Relaxed surfaces of TiSi2 (Fddd)

Miller indices refer to the conventional cell with roughly a = 8.2 Å, b = 4.8 Å, c = 8.5 Å. A slab's termination, or an adsorbate's site, needn't be the most stable one. Unless it was free, the lattice is the bulk crystal's, which may come from another functional.

A (111) slab (12 Si and 6 Ti atoms), relaxed in RPBE:
18
Lattice="4.8143 0 0 -1.2151 4.7843 0 0 0 25.7015" pbc="T T F"
Si 3.678 2.425 7.66
Si 2.372 0.48 8.3
Ti 1.204 2.772 8.642
Ti -1.203 4.757 9.426
Si 3.589 2.199 10.028
Si 1.179 4.159 10.797
Si 1.243 1.603 11.088
Si 3.653 3.595 12.052
Ti 3.592 1.017 12.396
Ti 1.245 2.96 13.305
Si 1.184 0.382 13.65
Si 3.594 2.374 14.614
Si 2.444 4.602 14.904
Si 1.248 1.778 15.674
Ti 0.011 4.005 16.276
Ti 3.633 1.205 17.06
Si 2.466 3.497 17.401
Si 1.16 1.552 18.042

A (111) slab with H added as an adsorbate (1 H, 36 Si and 18 Ti atoms), relaxed in RPBE with the first 27 atoms held:
55
Lattice="-6.0294 4.7843 0 -8.4134 -4.7843 0 0 0 25.7015" pbc="T T F"
Si -9.55 -2.359 6.41
Si -4.736 -2.359 6.41
Si -5.951 2.425 6.41
Si -12.071 0.48 7.05
Si -7.257 0.48 7.05
Si -2.443 0.48 7.05
Ti -7.209 -2.012 7.392
Ti -8.424 2.772 7.392
Ti -3.61 2.772 7.392
Ti -9.616 -0.028 8.176
Ti -4.802 -0.028 8.176
Ti -6.017 4.757 8.176
Si -9.638 -2.585 8.778
Si -4.824 -2.585 8.778
Si -6.039 2.199 8.778
Si -12.049 -0.625 9.547
Si -7.235 -0.625 9.547
Si -2.42 -0.625 9.547
Si -7.17 -3.182 9.838
Si -8.385 1.603 9.838
Si -3.571 1.603 9.838
Si -9.574 -1.189 10.802
Si -4.76 -1.189 10.802
Si -5.975 3.595 10.802
Ti -9.636 -3.767 11.146
Ti -10.851 1.017 11.146
Ti -6.037 1.017 11.146
Ti -11.984 -1.824 12.054
Ti -7.174 -1.822 12.06
Ti -8.39 2.957 12.06
Si -13.255 0.382 12.387
Si -8.446 0.38 12.395
Si -3.635 0.38 12.4
Si -9.637 -2.405 13.351
Si -4.825 -2.411 13.371
Si -6.039 2.382 13.365
Si -1.159 -0.177 13.638
Si -10.794 -0.179 13.661
Si -5.952 -0.151 13.652
Si -7.18 -3.034 14.392
Si -8.377 1.76 14.418
Si -3.577 1.776 14.425
Ti -13.215 -0.78 15.039
Ti -8.405 -0.799 15.013
Ti -3.559 -0.786 14.986
Ti -9.598 -3.575 15.784
Ti -10.816 1.215 15.816
Ti -5.99 1.196 15.864
Si -10.749 -1.274 16.147
Si -7.16 3.506 16.136
Si -5.906 -1.253 16.177
Si -7.258 -3.17 16.76
Si -8.479 1.586 16.787
Si -3.631 1.57 16.799
H -5.966 -0.089 17.328

A (111) slab with H added as an adsorbate (1 H, 36 Si and 18 Ti atoms), relaxed in RPBE with the first 27 atoms held:
55
Lattice="-6.0294 4.7843 0 -8.4134 -4.7843 0 0 0 25.7015" pbc="T T F"
Si -9.55 -2.359 6.41
Si -4.736 -2.359 6.41
Si -5.951 2.425 6.41
Si -12.071 0.48 7.05
Si -7.257 0.48 7.05
Si -2.443 0.48 7.05
Ti -7.209 -2.012 7.392
Ti -8.424 2.772 7.392
Ti -3.61 2.772 7.392
Ti -9.616 -0.028 8.176
Ti -4.802 -0.028 8.176
Ti -6.017 4.757 8.176
Si -9.638 -2.585 8.778
Si -4.824 -2.585 8.778
Si -6.039 2.199 8.778
Si -12.049 -0.625 9.547
Si -7.235 -0.625 9.547
Si -2.42 -0.625 9.547
Si -7.17 -3.182 9.838
Si -8.385 1.603 9.838
Si -3.571 1.603 9.838
Si -9.574 -1.189 10.802
Si -4.76 -1.189 10.802
Si -5.975 3.595 10.802
Ti -9.636 -3.767 11.146
Ti -10.851 1.017 11.146
Ti -6.037 1.017 11.146
Ti -7.175 -1.823 12.035
Ti -11.981 -1.823 12.056
Ti -8.386 2.963 12.06
Si -13.255 0.404 12.421
Si -8.445 0.386 12.393
Si -3.635 0.382 12.409
Si -9.622 -2.406 13.365
Si -4.821 -2.409 13.354
Si -6.037 2.368 13.371
Si -10.795 -0.184 13.65
Si -5.983 -0.187 13.642
Si -1.154 -0.185 13.668
Si -8.391 1.774 14.424
Si -3.568 1.778 14.428
Si -7.174 -2.98 14.488
Ti -13.225 -0.773 15.032
Ti -8.417 -0.775 15.019
Ti -3.612 -0.786 15.04
Ti -9.527 -3.585 15.836
Ti -6.002 1.145 15.822
Ti -10.826 1.182 15.801
Si -7.163 3.468 16.138
Si -6.076 -1.431 16.157
Si -10.784 -1.314 16.157
Si -8.485 1.54 16.795
Si -3.635 1.5 16.792
Si -7.193 -3.474 17.06
H -7.117 -3.71 18.563
